Relaxed structures from a DFT study of an O vacancy near the interface of amorphous HfO2 on amorphous InGaZn4O7

They can include metastable forms and reference structures, such as a clean host or a free molecule. Learned potentials proposed many of the starting structures, and made any amorphous part.

A periodic cell (Ga22Hf80In22O313Zn88), relaxed in HSE06:
525
Lattice="11 11 0 -11 11 0 0 0 26.5684" pbc="T T T"
O -6.622 8.64 0.057
O 4.535 8.594 0.073
O 2.99 6.521 0.615
O -0.037 7.143 0.56
O 2.944 17.496 0.626
O -0.084 18.187 0.554
In 1.468 13.558 0.832
In 1.454 2.596 0.851
O -4.234 8.983 0.884
O 6.976 9.062 0.864
O -1.283 9.518 0.898
Zn 0.153 10.818 1.037
Zn -3.663 7.116 1.108
Zn -3.646 18.142 1.073
Zn -0.043 21.875 1.12
O -9.199 10.039 1.186
O -4.843 5.563 1.315
Zn -8.168 8.431 1.318
Zn 2.952 8.445 1.32
O 1.91 10.017 1.329
O -4.813 16.575 1.282
Zn -5.118 12.812 1.414
Zn 5.97 12.775 1.423
O 1.357 4.56 1.465
In 8.345 10.571 1.468
O -5.86 10.999 1.474
O 5.158 10.978 1.462
O 1.293 15.525 1.455
In -3.021 10.52 1.561
Zn 4.431 6.047 1.918
Zn 4.399 17.027 1.932
O -0.123 1.761 2.046
O -0.143 12.613 2.006
Zn -7.729 11.107 2.062
Zn 3.339 11.104 2.132
Zn -0.824 7.933 2.199
O -3.201 12.448 2.273
O 7.785 12.465 2.285
Zn -0.761 18.811 2.271
Zn -5.478 9.209 2.449
Zn 5.691 9.243 2.407
O -8.384 12.896 2.461
O 2.602 12.893 2.46
O 5.358 14.242 2.554
O -5.628 14.269 2.563
O -2.147 4.166 2.701
Zn -4.125 4.372 2.713
O -2.124 15.13 2.695
Zn -4.101 15.394 2.686
Ga -1.742 2.403 2.773
O -2.578 7.275 2.788
O -6.799 7.87 2.763
O 4.339 7.906 2.759
Ga -1.713 13.368 2.757
O -2.55 18.232 2.762
Zn 1.493 5.242 3.225
Zn 1.494 16.178 3.226
O 3.475 5.528 3.608
O -3.971 9.975 3.555
O 7.075 9.984 3.601
O 3.459 16.484 3.623
Zn 0.963 1.913 3.731
O 0.103 6.525 3.681
Zn 0.977 12.864 3.712
In 3.733 14.215 3.734
In -7.28 14.251 3.718
O 0.122 17.491 3.689
O -0.714 9.181 3.927
O -7.061 10.579 3.928
O -0.695 20.121 3.933
O 3.961 10.639 4
In -1.993 5.726 4.133
In -1.995 16.691 4.148
O 1.736 3.588 4.432
Ga 3.76 7.22 4.424
Zn -2.803 8.684 4.411
Zn 8.192 8.661 4.395
Zn -5.268 11.237 4.37
Zn 5.787 11.22 4.391
O 1.73 14.547 4.437
O -1.078 1.878 4.502
O -1.051 12.885 4.489
Ga 3.699 18.17 4.466
O -3.956 4.905 4.63
O 2.227 8.362 4.594
O -3.958 15.891 4.616
O 2.204 19.354 4.621
Zn -0.864 10.949 4.721
Zn 10.092 10.931 4.659
Ga 0.429 7.958 4.792
Ga 0.426 18.919 4.836
O -6.024 13.092 5.026
O 5.003 13.098 5.047
O -9.731 11.335 5.083
O 1.266 11.324 5.1
Ga -8.271 10.072 5.157
Ga 2.741 10.069 5.178
Zn -4.675 14.38 5.502
Zn 6.338 14.392 5.514
O -2.755 7.212 5.674
O -5.951 7.447 5.652
O 5.061 7.446 5.672
O -2.74 18.19 5.66
Zn 0.975 4.664 5.939
O -1.018 4.955 5.862
Zn 0.991 15.646 5.942
O -1.007 15.944 5.869
Zn -1.475 3.053 6.094
Zn -4.51 6.171 6.089
O -2.113 10.449 6.11
O 8.916 10.459 6.124
Zn -1.468 14.044 6.098
Zn -4.508 17.159 6.088
O -5.001 10.881 6.353
O 6.011 10.878 6.391
O 2.233 17.016 6.449
O 2.209 6.012 6.488
O 0.037 7.95 6.575
O 0.039 18.919 6.612
Ga 1.165 1.341 6.655
Ga 1.175 12.343 6.666
O -3.263 13.437 6.736
Zn -5.661 9.019 6.764
Zn 5.354 9.02 6.775
Zn -6.361 12.313 6.766
Zn 4.653 12.311 6.772
O 7.739 13.442 6.758
O 0.405 2.966 6.932
O -7.649 9.636 6.857
O 3.343 9.6 6.878
Ga -3.34 11.528 6.938
Ga 7.679 11.529 6.948
O 0.413 13.967 6.941
O -5.661 15.541 6.906
O 5.344 15.55 6.918
In -1.564 6.568 7.319
In -1.571 17.562 7.332
Zn -0.855 9.572 7.358
O -8.173 12.194 7.435
O 2.837 12.175 7.432
Zn -0.847 20.572 7.365
Zn 3.663 5.274 7.51
Zn 3.666 16.268 7.514
O 0.171 0.241 7.744
Zn 1.866 7.533 7.68
O 0.139 11.258 7.734
Zn 1.858 18.51 7.696
O -3.377 5.536 8.007
O -3.385 16.537 8.003
O 6.334 8.35 8.372
O -4.679 8.351 8.359
In -4.439 14.672 8.436
In 6.572 14.67 8.436
Ga 2.662 10.448 8.471
Ga -8.345 10.457 8.462
O -5.761 13.029 8.497
O 5.24 13.032 8.507
Zn 0.641 3.898 8.72
O -0.327 5.589 8.734
O -3.312 11.262 8.745
Zn 0.637 14.892 8.733
O -0.323 16.587 8.739
O -1.624 8.397 8.753
O 7.704 11.265 8.757
O -1.618 19.394 8.761
O 3.506 6.882 8.911
O 1.481 9.053 8.859
O 3.494 17.875 8.906
O 1.498 20.045 8.863
O 2.598 4.131 8.959
O 2.596 15.129 8.953
Zn -7.686 13.342 9.222
Zn 3.317 13.341 9.221
Ga 0.26 0.919 9.461
Zn -6.383 8.355 9.474
Zn 4.625 8.357 9.487
Ga 0.254 11.915 9.458
In -4.27 6.463 9.624
O -6.808 10.252 9.598
O 4.195 10.254 9.607
Zn -5.264 11.54 9.612
Zn 5.743 11.538 9.611
In -4.272 17.466 9.629
O -0.299 2.587 9.819
In -3.312 9.346 9.801
In 7.698 9.347 9.81
O 2.048 11.746 9.846
O -0.306 13.583 9.824
O -8.947 11.747 9.853
O -5.635 15.89 10.054
O 5.361 15.893 10.057
In -0.077 8.941 10.286
In -0.063 19.943 10.291
O -0.884 10.871 10.393
O 10.127 10.871 10.397
Zn -2.741 12.352 10.431
Zn 8.258 12.357 10.436
O -3.629 14.119 10.404
O 7.37 14.123 10.409
In 3.319 5.495 10.484
Ga -0.733 5.926 10.467
In 3.319 16.49 10.486
Ga -0.731 16.927 10.473
O -2.577 6.121 10.888
O -4.943 7.991 10.864
O 6.062 7.993 10.876
O -2.576 17.119 10.887
O 0.504 7.135 11.077
O -4.098 10.986 11.089
O 6.904 10.987 11.094
O -6.919 13.08 11.051
O 4.075 13.084 11.053
O 0.51 18.132 11.077
Zn -5.423 14.336 11.377
Zn 5.576 14.338 11.376
O -2.08 8.87 11.488
In -7.666 10.974 11.536
In 3.333 10.98 11.54
O -2.071 19.869 11.493
Zn -2.576 4.269 11.638
Zn -2.577 15.265 11.635
O -0.578 4.559 11.713
O -0.579 15.557 11.715
Zn -0.23 2.63 11.778
Zn -0.234 13.627 11.782
O -9.398 9.804 11.945
O 1.6 9.81 11.946
O 2.302 4.601 12.103
O 3.709 6.912 12.091
O 2.299 15.603 12.104
O 3.712 17.906 12.095
Zn 2.05 7.958 12.165
Zn -1.584 10.617 12.246
Zn 9.421 10.619 12.244
Zn 2.054 18.952 12.17
O -1.921 12.598 12.296
O 9.083 12.601 12.295
Zn -8.246 13.667 12.41
Zn 2.752 13.67 12.413
Zn -2.698 7.389 12.551
Ga -5.833 7.949 12.578
Ga 5.162 7.952 12.587
O -6.285 9.736 12.591
O 4.713 9.741 12.595
Zn -2.7 18.39 12.553
Zn -4.628 10.786 12.942
Zn 6.372 10.789 12.944
O 1.023 1.836 12.982
O 1.023 12.838 12.983
Zn 0.558 5.451 13.076
Zn 0.555 16.449 13.08
O -5.854 15.011 13.178
O 5.148 15.014 13.178
O -4.457 7.035 13.43
O 6.542 7.032 13.43
O -7.273 11.938 13.463
O 3.728 11.945 13.465
O -2.817 4.104 13.563
Zn 3.483 5.106 13.644
O -2.819 15.1 13.562
Zn 3.485 16.112 13.642
Zn -9.95 10.865 13.697
Zn 1.045 10.866 13.697
O 1.39 7.126 13.78
O -4.46 12.617 13.785
O 6.545 12.621 13.786
O 1.391 18.122 13.783
O -1.449 6.665 13.887
O -0.8 9.976 13.883
Ga -2.733 13.271 13.863
Ga 8.273 13.276 13.864
O -1.449 17.66 13.887
O -0.795 20.977 13.88
Zn -4.506 5.09 13.981
Zn -4.509 16.088 13.979
Zn -0.255 8.126 14.336
O -3.832 9.598 14.291
O 7.17 9.597 14.286
Zn -0.255 19.124 14.335
O 2.956 3.196 14.414
O 2.96 14.203 14.413
O -0.067 4.271 14.641
Zn -6.923 10.265 14.616
Zn 4.074 10.268 14.614
O -0.07 15.267 14.644
O -6.483 8.213 14.739
O 4.516 8.207 14.729
Hf -6.193 13.234 14.686
Hf 4.812 13.241 14.685
O -8.814 9.732 14.903
O 2.184 9.733 14.902
Hf 1.135 2.693 14.992
Hf 1.14 13.696 14.993
O -1.705 12.526 15.188
O 9.308 12.533 15.186
Hf -1.717 5.264 15.352
Hf 2.576 7.717 15.42
Hf -2.259 10.331 15.384
Hf 8.743 10.333 15.377
Hf -1.722 16.259 15.352
Hf 2.577 18.72 15.424
O 3.096 5.759 15.456
Hf 6.511 7.848 15.528
Hf -4.488 7.851 15.533
O 3.104 16.763 15.459
O -3.728 5.9 15.616
O -10.021 11.863 15.611
O 0.97 11.865 15.607
O -3.731 16.895 15.615
O -6.227 11.693 16.029
O 4.775 11.696 16.023
O -5.9 14.771 16.045
O 5.107 14.775 16.048
O -2.526 8.35 16.116
O -2.526 19.35 16.108
O -2.798 3.769 16.24
O 0.646 7.952 16.16
O -2.806 14.765 16.241
O 0.646 18.948 16.16
O -0.75 10 16.628
O -3.464 11.462 16.562
O 7.541 11.469 16.55
O -0.748 20.999 16.615
O 1.829 3.304 16.817
O 1.837 14.313 16.815
Hf -9.692 10.278 16.869
Hf 1.307 10.276 16.866
O -5.604 6.573 17.019
O 5.39 6.57 17.013
O -5.122 9.106 17.021
O 5.878 9.106 17.008
Hf 3.381 4.623 17.133
O -1.173 6.03 17.133
Hf 3.392 15.63 17.134
O -1.178 17.031 17.131
O -8.102 8.76 17.199
O 2.901 8.763 17.192
Hf -2.268 13.069 17.227
Hf 8.738 13.073 17.228
Hf -4.396 4.72 17.378
Hf -4.408 15.709 17.374
Hf -0.9 8.039 17.467
Hf -0.906 19.043 17.457
Hf -5.155 11.071 17.68
Hf 5.852 11.074 17.669
O -0.745 14.505 18.047
O -0.745 3.507 18.065
O -9.055 11.683 18.103
O 1.942 11.693 18.083
Hf -6.517 7.93 18.185
Hf 4.481 7.929 18.178
O -0.843 1.03 18.294
O 2.984 6.218 18.326
O -0.852 12.032 18.304
O -3.76 13.851 18.331
O 7.251 13.865 18.332
O 2.998 17.224 18.339
Hf 0.907 2.291 18.525
Hf 0.91 13.296 18.515
O -6.117 15.253 18.504
O 4.895 15.264 18.503
O 0.331 9.391 18.649
O 0.322 20.398 18.64
O -3.317 16.804 18.739
O -3.309 5.82 18.751
O -2.243 8.663 18.92
O -2.249 19.668 18.91
O -6.29 9.88 18.974
O 4.732 9.88 18.964
O -3.51 11.274 19.022
O 7.499 11.289 19.009
O 2.323 3.789 19.21
Hf -1.434 5.095 19.19
O -5.918 12.475 19.222
O 5.091 12.484 19.205
O 2.329 14.792 19.21
Hf -1.447 16.084 19.173
O 0.314 6.856 19.339
O 0.328 17.858 19.331
Hf -1.637 10.598 19.576
Hf 9.362 10.605 19.58
O -5.362 7.421 19.833
O 5.642 7.424 19.818
Hf 1.856 5.669 20.081
Hf -6.819 14.209 20.091
Hf 4.194 14.216 20.085
Hf 1.862 16.668 20.084
Hf -3.327 7.667 20.283
Hf 7.669 7.675 20.271
Hf -3.795 12.971 20.32
Hf 7.215 12.988 20.312
O -2.342 3.637 20.376
Hf 1.073 8.761 20.373
O -2.338 14.614 20.368
Hf 1.061 19.751 20.355
O 0.634 1.984 20.53
O 0.634 12.98 20.517
O 2.763 7.559 20.625
O 2.405 10.297 20.596
Hf -6.648 10.956 20.581
Hf 4.363 10.964 20.559
O -0.043 4.669 20.729
O -8.599 10.268 20.694
O -0.05 15.667 20.714
O 2.749 18.556 20.663
O 8.991 12.131 20.834
O -1.995 6.396 20.925
O -2.018 12.107 20.852
O -2.004 17.389 20.897
O -0.118 10.327 21.057
O -5.105 14.4 21.1
O 5.904 14.411 21.101
O -0.118 21.328 21.055
O 3.558 4.961 21.2
O -7.667 12.647 21.21
O 3.341 12.655 21.186
O 3.572 15.964 21.203
O -2.641 9.502 21.292
O 8.376 9.514 21.287
O -4.839 11.503 21.434
O 6.169 11.521 21.421
Hf -0.983 2.741 21.575
Hf -0.982 13.714 21.563
Hf -6.288 7.365 21.668
Hf 4.694 7.388 21.651
O -6.251 9.421 21.889
O 4.743 9.439 21.882
Hf -9.432 11.722 21.891
Hf 1.592 11.71 21.859
O -0.004 18.944 22.031
O -4.265 7.948 22.15
O -0.024 7.979 22.074
O 6.725 7.977 22.124
O 1.413 5.931 22.32
O 1.424 16.904 22.312
Hf -0.765 16.869 22.413
Hf -0.765 5.897 22.461
O 5.761 5.882 22.606
O -5.272 5.875 22.667
Hf -4.361 10.008 22.688
Hf 6.65 10.032 22.678
O -3.155 13.522 22.655
O 7.867 13.538 22.651
O 1.735 3.196 22.948
Hf -1.08 9.862 22.868
O -0.161 12.137 22.948
O 1.719 14.199 22.926
Hf -1.045 20.855 22.878
O -0.188 1.163 22.951
O 1.613 9.727 23.042
Hf -4.466 15.053 22.958
Hf 6.543 15.063 22.964
Hf 2.931 4.641 23.136
O -9.614 9.746 23.149
Hf 2.938 15.613 23.135
O -0.684 3.957 23.198
O -0.69 14.931 23.18
O -2.715 5.495 23.426
O 3.592 7.313 23.352
O -2.715 16.462 23.402
O 3.593 18.364 23.372
Hf 1.582 18.7 23.427
Hf 1.558 7.707 23.47
O -2.699 10.88 23.554
O 8.325 10.862 23.556
O -6.386 14.475 23.618
O 4.625 14.457 23.615
O -2.094 19.175 23.676
O -2.145 8.27 23.794
O 2.361 11.985 23.806
O -8.704 11.945 23.864
Hf -3.901 18.05 24.028
Hf -3.868 7.074 24.106
O -5.27 11.6 24.238
O 5.778 11.606 24.227
O 0 17.66 24.44
Hf 0.534 2.461 24.509
O -0.02 6.738 24.493
O -4.902 8.898 24.479
O 6.164 8.905 24.466
Hf 0.543 13.453 24.489
Hf -3.243 12.501 24.635
Hf 7.781 12.509 24.62
O 2.473 5.692 24.832
O -0.213 9.685 24.776
Hf -6.964 12.877 24.848
O 2.479 16.671 24.832
Zn -1.849 4.156 24.892
Hf 4.087 12.868 24.863
O -3.819 14.565 24.948
O 7.181 14.581 24.947
Zn -1.855 15.126 24.861
O -0.376 20.702 24.945
Hf 1.867 10.432 25.046
O -1.454 2.143 25.105
O -1.456 13.114 25.1
O 5.612 6.092 25.192
Hf -9.23 10.421 25.184
O -5.39 6.124 25.264
O 2.183 8.407 25.289
O 2.072 19.356 25.29
Hf -7.076 7.154 25.44
Hf 3.947 7.161 25.434
Hf -1.14 18.943 25.486
O 2.4 2.926 25.586
O 2.415 13.918 25.573
O 0.012 4.133 25.749
Hf -1.142 8.11 25.658
O 3.724 10.998 25.715
O 0.019 15.128 25.725
O -7.339 11.031 25.758
O -2.797 6.999 25.917
O -2.828 17.966 25.86
Hf -5.428 10.204 26.019
Hf 5.664 10.209 26.041
O 0.826 11.915 26.047
O 0.758 0.949 26.101
Zn -5.084 15.397 26.24
O -3.702 11.389 26.297
O 7.344 11.441 26.304
Zn 5.919 15.391 26.266
Hf 1.111 5.686 26.385
O -5.901 13.608 26.357
O 5.125 13.595 26.376
Hf 1.108 16.68 26.387
